Relaxed structures from a DFT study of interstitial H near the interface of h-BN on monolayer MoS2

They can include metastable forms and reference structures, such as a clean host or a free molecule. Learned potentials proposed many of the starting structures, and made any amorphous part.

A periodic cell (B126HMo26N126S52, charge -1), relaxed in r2SCAN+rVV10:
331
Lattice="11.4384 0 0 0 19.8119 0 0 0 16.3476" pbc="T T T"
S 1.183 0.016 1.502
S 9.543 0.763 1.539
S 6.489 1.517 1.537
S 3.395 2.295 1.512
S 0.313 3.056 1.515
S 8.668 3.81 1.525
S 5.597 4.564 1.528
S 2.512 5.335 1.52
S 10.865 6.098 1.522
S 7.786 6.858 1.524
S 4.712 7.616 1.522
S 1.628 8.382 1.52
S 9.982 9.149 1.521
S 6.908 9.906 1.52
S 3.83 10.664 1.514
S 0.746 11.432 1.516
S 9.105 12.204 1.523
S 6.033 12.951 1.509
S 2.944 13.706 1.5
S 11.303 14.48 1.513
S 8.236 15.262 1.532
S 5.139 15.966 1.452
S 2.065 16.768 1.491
S 10.418 17.536 1.532
S 7.384 18.303 1.53
S 4.242 19.084 1.454
Mo 5.558 17.774 2.926
Mo 3.394 15.493 3.036
Mo 2.514 18.554 3.04
Mo 7.812 0.236 3.131
Mo 4.707 1.007 3.058
Mo 1.636 1.785 3.066
Mo 10.002 2.552 3.076
Mo 6.918 3.3 3.086
Mo 3.83 4.066 3.075
Mo 0.753 4.83 3.075
Mo 9.107 5.59 3.079
Mo 6.03 6.349 3.079
Mo 2.949 7.112 3.076
Mo 11.306 7.878 3.076
Mo 8.225 8.639 3.077
Mo 5.149 9.398 3.074
Mo 2.069 10.162 3.072
Mo 10.425 10.928 3.074
Mo 7.345 11.685 3.072
Mo 4.27 12.446 3.062
Mo 1.19 13.211 3.065
Mo 9.551 13.98 3.078
Mo 6.457 14.741 3.054
Mo 0.323 16.258 3.058
Mo 8.675 17.051 3.126
Mo 10.889 19.315 3.079
S 1.22 0.004 4.623
S 9.588 0.781 4.645
S 6.455 1.527 4.64
S 3.397 2.277 4.621
S 0.325 3.052 4.631
S 8.677 3.812 4.637
S 5.59 4.569 4.633
S 2.511 5.333 4.633
S 10.868 6.098 4.631
S 7.787 6.86 4.633
S 4.71 7.62 4.631
S 1.629 8.387 4.63
S 9.984 9.151 4.631
S 6.905 9.911 4.631
S 3.831 10.676 4.624
S 0.751 11.439 4.625
S 9.105 12.2 4.628
S 6.023 12.968 4.616
S 2.958 13.73 4.611
S 11.319 14.488 4.624
S 8.216 15.233 4.634
S 5.161 16.055 4.577
S 2.092 16.772 4.597
S 10.475 17.53 4.636
S 4.31 19.017 4.579
S 7.536 18.343 4.865
H 8.622 18.658 5.708
B 2.634 0.78 7.948
N 1.544 1.724 7.934
B 6.718 8.8 7.946
N 8.081 9.271 7.949
N 5.628 9.743 7.948
B 8.353 10.687 7.939
B 5.901 11.159 7.931
N 7.263 11.631 7.921
N 4.811 12.102 7.938
B 7.535 13.047 7.945
B 5.085 13.519 7.949
B 2.634 13.989 7.941
B 0.182 14.461 7.949
N 1.544 14.933 7.94
B 5.084 0.308 8.019
N 6.446 0.78 8.05
B 0.182 1.252 7.955
N 3.996 1.251 7.971
B 9.169 1.724 8.003
B 6.718 2.195 7.996
N 10.531 2.196 7.967
B 4.267 2.667 7.959
N 8.08 2.667 7.986
B 1.816 3.14 7.951
N 5.629 3.139 7.966
N 3.178 3.612 7.958
B 10.804 3.612 7.967
N 0.727 4.084 7.976
B 8.353 4.082 7.962
B 5.901 4.554 7.955
N 9.715 4.555 7.974
B 3.45 5.027 7.984
N 7.263 5.026 7.951
B 1 5.499 8.014
N 4.811 5.499 7.973
N 2.361 5.971 8.028
B 9.988 5.97 7.995
B 7.536 6.442 7.955
N 11.349 6.442 8.036
B 5.083 6.914 7.978
N 8.898 6.913 7.981
B 2.632 7.386 8.04
N 6.445 7.385 7.956
B 0.182 7.857 8.046
N 3.994 7.857 8.015
B 9.17 8.328 7.983
N 10.531 8.8 8.025
B 4.266 9.272 7.989
B 1.815 9.743 8.03
N 3.176 10.215 8.004
B 10.804 10.215 7.999
N 0.726 10.686 8.013
N 9.715 11.158 7.96
B 3.449 11.63 7.962
B 0.999 12.102 7.969
N 2.36 12.573 7.956
B 9.986 12.574 7.951
N 11.348 13.045 7.953
N 8.897 13.519 7.958
N 6.447 13.991 7.969
N 3.996 14.461 7.956
B 9.169 14.934 7.995
B 6.718 15.406 8.021
N 10.531 15.405 7.984
B 4.269 15.877 7.986
B 1.817 16.348 7.952
N 5.63 16.348 8.042
N 3.179 16.819 7.976
B 10.804 16.82 8.004
N 0.727 17.291 7.969
B 3.452 18.234 7.986
B 1 18.706 7.963
N 4.813 18.705 8.04
N 2.362 19.177 7.958
B 9.987 19.178 8.042
N 11.347 19.649 7.981
N 8.896 0.309 8.065
N 1.543 8.329 8.065
N 8.08 15.877 8.054
B 8.352 17.29 8.093
B 5.901 17.762 8.069
N 9.714 17.763 8.07
N 7.263 18.235 8.12
B 7.534 19.65 8.089
N 2.625 7.385 11.249
B 6.437 7.385 11.25
N 0.173 7.857 11.248
B 3.986 7.857 11.248
B 1.535 8.329 11.247
N 9.161 8.328 11.248
N 6.71 8.8 11.248
B 10.523 8.8 11.247
N 4.259 9.272 11.246
B 8.071 9.272 11.247
N 1.808 9.744 11.245
B 5.62 9.744 11.246
B 3.169 10.216 11.245
N 10.795 10.215 11.246
B 0.718 10.687 11.245
N 8.344 10.687 11.246
N 5.893 11.159 11.245
B 9.706 11.159 11.246
N 3.442 11.631 11.243
B 7.254 11.63 11.246
N 0.991 12.102 11.244
B 4.803 12.102 11.243
B 2.352 12.574 11.243
N 9.978 12.574 11.248
N 7.527 13.045 11.248
B 11.34 13.046 11.247
N 5.076 13.517 11.244
N 2.624 13.989 11.243
B 6.437 13.989 11.248
N 0.173 14.461 11.249
B 3.986 14.461 11.244
B 1.535 14.932 11.247
N 4.258 15.876 11.246
N 1.807 16.347 11.249
B 3.169 16.819 11.249
N 5.075 0.309 11.258
B 8.888 0.309 11.27
N 2.624 0.781 11.255
B 6.437 0.781 11.264
N 0.173 1.253 11.261
B 3.986 1.252 11.256
B 1.535 1.724 11.257
N 9.161 1.725 11.267
N 6.71 2.196 11.263
B 10.523 2.196 11.263
N 4.259 2.668 11.255
B 8.071 2.668 11.264
N 1.808 3.139 11.255
B 5.62 3.139 11.258
B 3.169 3.611 11.254
N 10.795 3.611 11.258
B 0.718 4.083 11.255
N 8.344 4.083 11.259
N 5.893 4.555 11.255
B 9.705 4.555 11.257
N 3.442 5.026 11.252
B 7.254 5.026 11.256
N 0.991 5.498 11.252
B 4.803 5.498 11.252
B 2.352 5.97 11.251
N 9.978 5.97 11.253
N 7.527 6.442 11.252
B 11.339 6.442 11.251
N 5.076 6.913 11.25
B 8.888 6.913 11.251
B 8.889 13.517 11.25
N 9.161 14.932 11.255
N 6.71 15.404 11.253
B 10.523 15.404 11.256
B 8.071 15.876 11.259
B 5.62 16.348 11.253
N 10.795 16.819 11.261
B 0.718 17.291 11.256
N 8.344 17.291 11.265
N 5.892 17.762 11.258
B 9.706 17.762 11.266
N 3.441 18.234 11.251
B 7.254 18.234 11.265
N 0.99 18.706 11.258
B 4.803 18.706 11.256
B 2.352 19.177 11.254
N 9.978 19.178 11.269
N 7.527 19.65 11.268
B 11.339 19.649 11.264
N 1.527 8.327 14.431
N 5.613 16.347 14.448
B 5.885 17.762 14.444
N 7.246 18.233 14.433
B 5.068 0.307 14.493
N 8.879 0.308 14.498
N 6.429 0.779 14.486
N 3.979 1.251 14.531
B 9.152 1.722 14.539
B 6.701 2.193 14.532
B 4.25 2.666 14.547
N 8.063 2.666 14.544
N 5.612 3.138 14.547
N 3.161 3.611 14.543
B 10.787 3.61 14.548
N 0.711 4.083 14.53
N 9.698 4.554 14.539
B 3.433 5.026 14.518
B 0.983 5.497 14.488
N 4.794 5.498 14.532
N 2.344 5.97 14.472
B 9.971 5.969 14.51
B 7.519 6.44 14.549
N 11.332 6.441 14.465
B 5.066 6.913 14.524
N 8.881 6.912 14.521
B 2.616 7.384 14.459
N 6.429 7.384 14.545
B 0.166 7.855 14.451
N 3.977 7.856 14.483
B 9.154 8.327 14.514
N 10.515 8.798 14.47
B 4.249 9.271 14.505
N 8.064 9.27 14.546
B 1.799 9.742 14.46
N 5.611 9.742 14.546
N 3.16 10.214 14.484
B 10.787 10.213 14.492
N 0.709 10.685 14.475
N 9.698 11.156 14.533
B 3.433 11.629 14.521
B 0.982 12.1 14.516
N 4.794 12.101 14.545
N 2.343 12.572 14.523
B 9.97 12.573 14.543
B 7.519 13.046 14.549
N 11.331 13.044 14.537
B 5.068 13.517 14.533
N 8.88 13.517 14.541
B 2.617 13.988 14.536
N 6.43 13.989 14.521
B 0.165 14.46 14.546
N 3.979 14.46 14.518
N 1.527 14.931 14.545
B 9.152 14.933 14.518
B 6.702 15.405 14.48
N 10.514 15.404 14.528
B 4.252 15.875 14.494
N 8.063 15.876 14.471
B 1.8 16.347 14.538
N 3.162 16.818 14.505
B 10.786 16.819 14.523
N 0.71 17.29 14.539
B 8.335 17.291 14.462
N 9.696 17.762 14.486
B 3.435 18.233 14.503
B 0.982 18.705 14.547
N 4.796 18.704 14.459
N 2.345 19.176 14.539
B 9.968 19.176 14.513
B 7.518 19.647 14.472
N 11.33 19.648 14.549
B 2.617 0.779 14.553
B 0.165 1.251 14.567
N 1.527 1.723 14.573
N 10.514 2.195 14.561
B 1.8 3.139 14.553
B 8.336 4.081 14.556
B 5.884 4.553 14.555
N 7.246 5.025 14.559
B 6.701 8.799 14.55
B 8.336 10.686 14.554
B 5.884 11.158 14.559
N 7.246 11.629 14.57

A periodic cell (B126HMo26N126S52, charge -1), relaxed in r2SCAN+rVV10:
331
Lattice="11.4384 0 0 0 19.8119 0 0 0 16.3476" pbc="T T T"
S 7.997 0.165 1.456
S 4.939 0.909 1.503
S 1.859 1.656 1.54
S 10.243 2.41 1.538
S 7.15 3.188 1.514
S 4.068 3.95 1.516
S 0.984 4.704 1.526
S 9.351 5.457 1.529
S 6.266 6.228 1.521
S 3.18 6.992 1.523
S 0.102 7.751 1.525
S 8.466 8.509 1.523
S 5.381 9.275 1.521
S 2.298 10.042 1.522
S 10.663 10.8 1.521
S 7.585 11.558 1.515
S 4.499 12.325 1.517
S 1.421 13.097 1.524
S 9.788 13.845 1.511
S 6.698 14.6 1.501
S 3.619 15.373 1.513
S 0.551 16.155 1.533
S 8.894 16.861 1.454
S 5.821 17.661 1.492
S 2.734 18.429 1.533
S 11.138 19.197 1.531
Mo 9.313 18.668 2.929
Mo 7.149 16.387 3.038
Mo 6.269 19.447 3.041
Mo 3.205 0.397 3.08
Mo 0.128 1.129 3.132
Mo 8.461 1.901 3.06
Mo 5.391 2.678 3.067
Mo 2.318 3.446 3.077
Mo 10.672 4.193 3.087
Mo 7.584 4.959 3.077
Mo 4.507 5.723 3.076
Mo 1.423 6.483 3.08
Mo 9.784 7.242 3.08
Mo 6.703 8.006 3.078
Mo 3.621 8.771 3.077
Mo 0.541 9.532 3.078
Mo 8.903 10.291 3.075
Mo 5.823 11.056 3.073
Mo 2.74 11.821 3.075
Mo 11.099 12.579 3.074
Mo 8.024 13.34 3.063
Mo 4.945 14.105 3.066
Mo 1.867 14.873 3.079
Mo 10.211 15.635 3.056
Mo 4.078 17.151 3.059
Mo 0.992 17.945 3.127
S 8.064 0.099 4.581
S 4.975 0.897 4.624
S 1.905 1.675 4.645
S 10.21 2.42 4.641
S 7.151 3.17 4.622
S 4.079 3.946 4.632
S 0.993 4.706 4.638
S 9.344 5.462 4.635
S 6.265 6.226 4.634
S 3.183 6.992 4.632
S 0.103 7.753 4.634
S 8.464 8.514 4.633
S 5.382 9.28 4.631
S 2.3 10.045 4.632
S 10.66 10.804 4.632
S 7.585 11.57 4.625
S 4.505 12.333 4.626
S 1.42 13.093 4.629
S 9.778 13.862 4.617
S 6.712 14.624 4.612
S 3.635 15.38 4.625
S 0.532 16.126 4.635
S 8.916 16.948 4.579
S 5.847 17.665 4.598
S 2.791 18.423 4.636
S 11.292 19.237 4.866
H 0.942 19.55 5.708
B 6.503 1.678 7.944
N 5.413 2.622 7.934
B 5.685 4.037 7.949
N 0.511 10.169 7.946
B 0.783 11.585 7.936
B 9.769 12.057 7.938
N 11.132 12.528 7.922
N 8.68 13 7.946
B 2.417 13.472 7.949
B 11.404 13.945 7.944
B 8.954 14.416 7.949
B 6.503 14.887 7.941
N 5.413 15.83 7.939
B 5.686 17.246 7.949
N 6.23 0.263 7.953
N 3.777 0.735 7.988
B 8.953 1.205 8.015
B 4.051 2.15 7.959
N 7.865 2.149 7.966
B 1.599 2.621 8.009
N 2.961 3.093 7.972
B 10.587 3.092 7.998
N 0.51 3.564 7.991
B 8.136 3.564 7.958
N 9.498 4.036 7.968
B 3.234 4.509 7.966
N 7.047 4.51 7.957
B 0.783 4.98 7.962
N 4.596 4.981 7.972
N 2.145 5.452 7.969
B 9.77 5.452 7.959
B 7.319 5.925 7.987
N 11.132 5.924 7.952
B 4.869 6.396 8.01
N 8.68 6.397 7.981
B 2.418 6.867 7.986
N 6.23 6.868 8.03
N 3.78 7.339 8.027
B 11.404 7.339 7.955
N 1.329 7.811 7.972
B 8.952 7.811 7.988
B 6.502 8.283 8.046
N 10.314 8.283 7.963
B 4.052 8.754 8.04
N 7.863 8.755 8.029
B 1.601 9.226 7.975
N 2.962 9.697 8.015
B 10.587 9.698 7.952
B 8.135 10.17 8.002
B 5.685 10.641 8.035
N 9.496 10.641 7.961
B 3.234 11.112 7.994
N 7.046 11.113 8.017
N 4.596 11.584 8.013
N 2.145 12.056 7.953
B 7.318 12.527 7.971
B 4.868 12.999 7.971
N 6.229 13.471 7.96
N 3.779 13.943 7.953
N 1.328 14.416 7.956
N 10.316 14.888 7.967
B 4.051 15.359 7.951
N 7.865 15.359 7.952
B 1.6 15.832 7.997
N 2.961 16.303 7.988
B 10.588 16.303 8.019
B 8.138 16.774 7.978
N 9.499 17.245 8.036
B 3.234 17.718 8.008
N 7.048 17.717 7.967
N 4.595 18.189 7.971
B 7.321 19.131 7.978
B 4.868 19.604 7.965
N 8.682 19.603 8.033
B 2.417 0.264 8.05
B 11.403 0.735 8.095
N 1.327 1.207 8.074
N 10.315 1.677 8.051
N 5.413 9.226 8.066
N 0.511 16.774 8.055
B 0.783 18.188 8.097
N 2.145 18.66 8.077
B 9.77 18.66 8.066
N 11.132 19.132 8.125
N 6.497 8.281 11.249
N 4.046 8.753 11.249
B 7.859 8.753 11.249
N 1.595 9.225 11.25
B 5.408 9.225 11.248
B 2.957 9.697 11.248
N 10.582 9.697 11.249
B 0.505 10.168 11.249
N 8.131 10.169 11.247
N 5.68 10.64 11.246
B 9.493 10.64 11.247
N 3.229 11.112 11.246
B 7.042 11.112 11.245
N 0.778 11.584 11.247
B 4.591 11.584 11.245
B 2.14 12.055 11.247
N 9.765 12.055 11.246
N 7.314 12.527 11.243
B 11.127 12.527 11.247
N 4.863 12.999 11.244
B 8.676 12.999 11.244
N 2.412 13.47 11.248
B 6.225 13.471 11.243
B 3.774 13.942 11.247
N 11.399 13.942 11.249
N 8.948 14.414 11.245
N 6.497 14.886 11.243
B 10.31 14.886 11.249
N 4.046 15.357 11.249
B 7.859 15.358 11.245
B 5.408 15.829 11.247
N 8.131 16.772 11.248
N 5.68 17.244 11.249
B 7.042 17.716 11.25
N 2.412 0.263 11.268
B 6.225 0.262 11.255
B 3.774 0.734 11.263
N 11.399 0.735 11.269
B 1.323 1.206 11.269
N 8.948 1.206 11.26
N 6.497 1.678 11.255
B 10.31 1.678 11.265
N 4.046 2.15 11.261
B 7.859 2.149 11.257
N 1.595 2.622 11.267
B 5.408 2.621 11.257
B 2.957 3.093 11.263
N 10.582 3.093 11.264
B 0.506 3.564 11.264
N 8.131 3.564 11.256
N 5.68 4.036 11.255
B 9.493 4.036 11.259
N 3.229 4.508 11.259
B 7.042 4.508 11.255
N 0.778 4.98 11.26
B 4.591 4.98 11.255
B 2.14 5.451 11.258
N 9.765 5.451 11.257
N 7.314 5.923 11.253
B 11.127 5.923 11.257
N 4.863 6.395 11.253
B 8.676 6.395 11.253
N 2.412 6.867 11.254
B 6.225 6.866 11.252
B 3.774 7.338 11.252
N 11.399 7.338 11.253
B 1.323 7.81 11.252
N 8.948 7.81 11.251
B 10.31 8.282 11.251
B 1.323 14.414 11.251
N 1.595 15.829 11.256
B 2.957 16.301 11.255
N 10.582 16.3 11.254
B 0.506 16.772 11.259
B 9.493 17.244 11.254
N 3.229 17.716 11.26
N 0.778 18.187 11.265
B 4.591 18.187 11.256
B 2.14 18.659 11.266
N 9.765 18.659 11.26
N 7.314 19.131 11.253
B 11.127 19.131 11.266
N 4.863 19.603 11.257
B 8.676 19.603 11.258
N 5.402 9.225 14.43
N 11.121 19.131 14.432
B 2.405 0.262 14.5
N 6.22 0.262 14.543
N 3.767 0.734 14.537
B 11.393 0.733 14.468
N 1.316 1.205 14.486
B 8.943 1.204 14.501
N 10.304 1.676 14.487
N 7.854 2.148 14.54
B 1.588 2.619 14.532
B 10.576 3.091 14.531
N 0.499 3.563 14.541
N 9.487 4.035 14.548
N 7.037 4.509 14.546
N 4.586 4.981 14.535
N 2.135 5.451 14.546
B 7.308 5.924 14.517
B 4.858 6.395 14.494
N 8.67 6.396 14.526
B 2.408 6.866 14.521
N 6.22 6.867 14.472
N 3.769 7.338 14.476
N 1.318 7.809 14.532
B 8.942 7.81 14.516
B 6.491 8.282 14.454
N 10.304 8.282 14.54
B 4.041 8.753 14.459
N 7.853 8.754 14.472
B 1.59 9.225 14.525
N 2.952 9.696 14.482
B 10.576 9.697 14.547
B 8.124 10.168 14.492
B 5.674 10.639 14.456
N 9.486 10.64 14.535
B 3.224 11.111 14.5
N 7.035 11.111 14.473
N 4.585 11.582 14.476
N 2.135 12.054 14.541
B 7.308 12.526 14.513
B 4.857 12.998 14.514
N 8.67 12.998 14.539
B 2.406 13.471 14.546
N 6.219 13.469 14.519
N 3.768 13.941 14.537
N 1.317 14.415 14.544
B 8.943 14.415 14.535
B 6.492 14.885 14.538
N 10.305 14.887 14.526
B 4.04 15.358 14.543
N 7.854 15.357 14.524
B 1.589 15.831 14.516
N 5.402 15.829 14.545
N 2.951 16.302 14.522
B 10.577 16.302 14.486
N 0.5 16.773 14.47
B 8.127 16.773 14.505
B 5.675 17.245 14.54
N 9.489 17.244 14.46
B 3.222 17.717 14.513
N 7.037 17.716 14.517
B 0.772 18.188 14.457
N 4.585 18.188 14.533
N 2.133 18.66 14.473
B 9.761 18.659 14.452
B 7.31 19.131 14.514
B 4.857 19.603 14.543
N 8.671 19.602 14.472
B 6.492 1.677 14.558
B 4.04 2.148 14.56
N 5.402 2.621 14.573
N 2.95 3.092 14.555
B 8.126 3.563 14.55
B 5.675 4.036 14.556
B 3.224 4.508 14.55
B 0.773 4.978 14.558
B 9.759 5.451 14.553
N 11.121 5.923 14.561
B 11.394 7.338 14.552
N 0.5 10.168 14.552
B 0.773 11.583 14.56
B 9.759 12.055 14.553
N 11.121 12.527 14.571
B 11.394 13.944 14.552

A periodic cell (B126HMo26N126S52, charge +1), relaxed in r2SCAN+rVV10:
331
Lattice="11.4384 0 0 0 19.8119 0 0 0 16.3476" pbc="T T T"
S 1.206 0.147 1.505
S 9.571 0.914 1.503
S 6.487 1.677 1.504
S 3.406 2.433 1.508
S 0.329 3.195 1.51
S 8.688 3.959 1.511
S 5.609 4.72 1.512
S 2.53 5.479 1.512
S 10.887 6.242 1.513
S 7.808 7.005 1.513
S 4.732 7.766 1.513
S 1.652 8.528 1.513
S 10.008 9.289 1.512
S 6.93 10.049 1.511
S 3.852 10.812 1.511
S 0.771 11.573 1.511
S 9.129 12.33 1.508
S 6.048 13.092 1.506
S 2.967 13.856 1.507
S 11.329 14.616 1.507
S 8.25 15.374 1.5
S 5.161 16.14 1.499
S 2.085 16.906 1.504
S 10.453 17.668 1.5
S 7.368 18.435 1.502
S 4.279 19.198 1.5
Mo 7.81 0.409 3.056
Mo 4.727 1.161 3.06
Mo 1.647 1.922 3.064
Mo 10.009 2.687 3.065
Mo 6.928 3.45 3.066
Mo 3.849 4.208 3.067
Mo 0.769 4.971 3.068
Mo 9.128 5.735 3.069
Mo 6.05 6.496 3.069
Mo 2.971 7.257 3.069
Mo 11.329 8.02 3.069
Mo 8.249 8.782 3.069
Mo 5.172 9.544 3.068
Mo 2.092 10.305 3.068
Mo 10.449 11.066 3.067
Mo 7.369 11.827 3.065
Mo 4.289 12.59 3.065
Mo 1.209 13.35 3.065
Mo 9.568 14.109 3.062
Mo 6.487 14.873 3.057
Mo 3.405 15.636 3.061
Mo 0.329 16.398 3.061
Mo 8.694 17.153 3.051
Mo 5.596 17.921 3.051
Mo 2.524 18.686 3.06
Mo 10.886 19.448 3.059
S 1.205 0.143 4.617
S 9.569 0.909 4.616
S 6.487 1.672 4.616
S 3.408 2.428 4.619
S 0.329 3.191 4.622
S 8.688 3.956 4.622
S 5.609 4.717 4.623
S 2.531 5.477 4.624
S 10.887 6.241 4.625
S 7.808 7.005 4.625
S 4.732 7.766 4.625
S 1.652 8.529 4.625
S 10.008 9.291 4.625
S 6.93 10.053 4.624
S 3.853 10.815 4.623
S 0.771 11.576 4.623
S 9.129 12.335 4.621
S 6.049 13.098 4.618
S 2.968 13.86 4.619
S 11.328 14.62 4.618
S 8.248 15.379 4.613
S 5.164 16.144 4.612
S 2.085 16.907 4.616
S 10.449 17.668 4.613
S 7.366 18.43 4.584
S 4.283 19.194 4.612
H 7.264 18.202 6.694
N 7.256 18.19 7.756
B 2.624 0.739 7.95
N 1.538 1.682 7.939
B 6.715 8.759 7.939
N 8.078 9.23 7.936
N 5.625 9.703 7.938
B 8.35 10.643 7.935
B 5.898 11.116 7.933
N 9.712 11.114 7.95
N 7.26 11.59 7.926
N 4.808 12.061 7.944
B 5.071 0.273 7.992
N 8.891 0.272 8.004
N 6.44 0.743 8.007
B 0.177 1.215 7.95
N 3.991 1.208 7.96
B 9.169 1.7 7.986
B 6.713 2.173 7.986
N 10.528 2.158 7.964
B 4.261 2.631 7.963
N 8.076 2.63 7.975
B 1.812 3.102 7.967
N 5.623 3.101 7.966
N 3.174 3.57 7.973
B 10.802 3.577 7.978
N 0.725 4.043 7.993
B 8.351 4.051 7.964
B 5.897 4.521 7.962
N 9.712 4.516 7.98
B 3.446 4.989 8
N 7.26 4.988 7.953
B 0.997 5.46 8.029
N 4.807 5.459 7.981
N 2.358 5.929 8.04
B 9.986 5.933 8
B 7.533 6.405 7.956
N 11.346 6.401 8.04
B 5.08 6.875 7.981
N 8.895 6.873 7.976
B 2.63 7.345 8.041
N 6.442 7.345 7.951
B 0.18 7.815 8.04
N 3.991 7.817 8.01
B 9.168 8.287 7.974
N 10.529 8.757 8.008
B 4.263 9.23 7.98
B 1.813 9.699 8.015
N 3.174 10.173 7.989
B 10.801 10.17 7.984
N 0.723 10.642 7.993
B 3.446 11.585 7.96
B 0.996 12.054 7.963
N 2.356 12.529 7.954
B 9.985 12.525 7.958
B 7.533 12.999 7.964
N 11.344 13 7.954
B 5.078 13.471 7.971
N 8.894 13.473 7.978
B 2.626 13.94 7.96
N 6.443 13.95 7.989
B 0.18 14.41 7.964
N 3.989 14.416 7.984
N 1.539 14.887 7.957
B 9.174 14.876 8.015
B 6.712 15.352 8.027
N 10.527 15.359 7.997
B 4.249 15.823 8.016
N 8.078 15.83 8.044
B 1.808 16.298 7.973
N 5.62 16.303 8.044
N 3.17 16.774 7.997
B 10.809 16.766 8.003
N 0.721 17.246 7.975
B 8.392 17.206 8.002
B 5.836 17.698 7.999
N 9.71 17.717 8.019
B 3.428 18.187 7.998
B 0.99 18.661 7.961
N 4.801 18.661 8.016
N 2.351 19.134 7.96
B 9.986 19.138 7.991
N 11.338 19.606 7.955
B 7.54 19.669 7.986
N 1.541 8.286 8.053
N 5.079 0.265 11.232
B 8.894 0.267 11.234
N 2.628 0.737 11.249
B 6.44 0.739 11.234
N 0.177 1.208 11.249
B 3.989 1.21 11.248
N 9.164 1.68 11.24
N 6.713 2.151 11.24
N 4.262 2.623 11.248
B 8.075 2.625 11.247
B 5.623 3.097 11.25
N 8.347 4.038 11.249
N 5.896 4.51 11.25
N 9.98 5.925 11.25
N 7.529 6.397 11.25
N 5.078 6.868 11.249
N 2.627 7.34 11.249
N 0.176 7.812 11.248
B 3.989 7.812 11.25
B 1.538 8.284 11.25
N 9.163 8.283 11.248
N 6.712 8.755 11.248
B 10.525 8.755 11.25
N 4.261 9.227 11.248
B 8.074 9.226 11.249
N 1.81 9.699 11.248
B 5.623 9.698 11.249
B 3.172 10.17 11.25
N 10.797 10.171 11.248
N 8.346 10.642 11.248
N 5.896 11.114 11.247
B 9.708 11.113 11.25
N 3.444 11.586 11.248
B 7.257 11.584 11.249
N 0.993 12.058 11.25
B 4.806 12.056 11.249
N 9.981 12.529 11.248
N 7.53 13.001 11.244
N 5.079 13.472 11.245
B 8.892 13.47 11.247
N 2.628 13.944 11.249
B 6.44 13.942 11.244
N 0.177 14.416 11.249
B 3.989 14.414 11.248
N 9.164 14.888 11.238
N 6.713 15.359 11.229
B 10.527 15.358 11.246
N 4.262 15.831 11.238
B 8.075 15.829 11.233
N 1.811 16.303 11.249
B 5.623 16.301 11.233
B 3.172 16.774 11.247
N 10.799 16.775 11.24
N 8.347 17.247 11.211
N 5.897 17.718 11.211
B 9.711 17.718 11.235
N 3.445 18.19 11.24
B 7.258 18.19 11.226
N 0.994 18.662 11.248
B 4.805 18.663 11.234
N 9.982 19.134 11.233
N 7.53 19.605 11.21
B 11.345 19.607 11.249
B 1.539 1.682 11.254
B 10.527 2.154 11.251
N 1.811 3.095 11.252
B 3.172 3.568 11.253
N 10.798 3.567 11.251
B 0.721 4.04 11.253
B 9.709 4.511 11.252
N 3.445 4.981 11.25
B 7.257 4.983 11.252
N 0.993 5.453 11.25
B 4.806 5.454 11.252
B 2.355 5.926 11.251
B 11.342 6.397 11.251
B 8.891 6.869 11.251
B 6.44 7.34 11.25
B 0.721 10.641 11.25
B 2.355 12.528 11.251
B 11.343 12.999 11.251
B 1.539 14.887 11.252
B 0.723 17.247 11.25
B 2.356 19.135 11.251
N 1.538 8.283 14.44
N 8.074 15.831 14.44
N 5.623 16.302 14.44
B 8.346 17.245 14.438
B 5.895 17.717 14.439
N 7.257 18.189 14.419
B 5.078 0.263 14.499
N 8.89 0.263 14.491
N 6.44 0.735 14.488
N 3.989 1.206 14.539
B 9.163 1.679 14.528
B 6.712 2.15 14.526
N 10.525 2.151 14.546
B 4.261 2.623 14.539
N 8.074 2.622 14.536
B 1.81 3.096 14.534
N 5.623 3.094 14.541
N 3.172 3.567 14.526
B 10.798 3.567 14.526
N 0.721 4.039 14.506
B 8.347 4.038 14.541
B 5.895 4.511 14.54
N 9.709 4.51 14.522
B 3.444 4.983 14.498
N 7.257 4.981 14.548
B 0.994 5.454 14.467
N 4.805 5.454 14.516
N 2.355 5.925 14.455
B 9.982 5.925 14.498
B 7.53 6.397 14.541
N 11.343 6.396 14.455
B 5.077 6.869 14.515
N 8.892 6.868 14.519
B 2.627 7.34 14.454
N 6.44 7.34 14.544
B 0.177 7.811 14.454
N 3.988 7.812 14.484
B 9.165 8.283 14.52
N 10.526 8.754 14.485
B 4.26 9.226 14.513
B 1.81 9.697 14.478
N 3.171 10.169 14.504
B 10.798 10.169 14.509
N 0.721 10.641 14.5
N 9.709 11.113 14.544
B 3.444 11.584 14.534
B 0.993 12.055 14.532
N 4.806 12.057 14.549
N 2.355 12.528 14.541
B 9.98 12.528 14.54
B 7.53 13.001 14.531
N 11.342 13 14.543
B 5.079 13.472 14.523
N 8.891 13.473 14.522
B 2.628 13.943 14.539
N 6.441 13.945 14.499
B 0.176 14.415 14.537
N 3.99 14.416 14.516
N 1.538 14.887 14.544
B 9.163 14.888 14.489
B 6.713 15.359 14.456
N 10.524 15.36 14.508
B 4.262 15.83 14.488
B 1.81 16.302 14.534
N 3.173 16.773 14.509
B 10.796 16.774 14.505
N 0.72 17.245 14.535
N 9.707 17.718 14.469
B 3.445 18.188 14.511
B 0.993 18.66 14.547
N 4.806 18.66 14.471
B 9.979 19.132 14.502
B 7.529 19.604 14.464
N 11.341 19.604 14.547
B 2.627 0.736 14.555
B 0.176 1.208 14.556
N 1.538 1.679 14.565
B 6.712 8.755 14.555
N 8.075 9.226 14.558
N 5.622 9.698 14.555
B 8.347 10.641 14.559
B 5.895 11.113 14.56
N 7.257 11.586 14.567
N 2.355 19.131 14.55
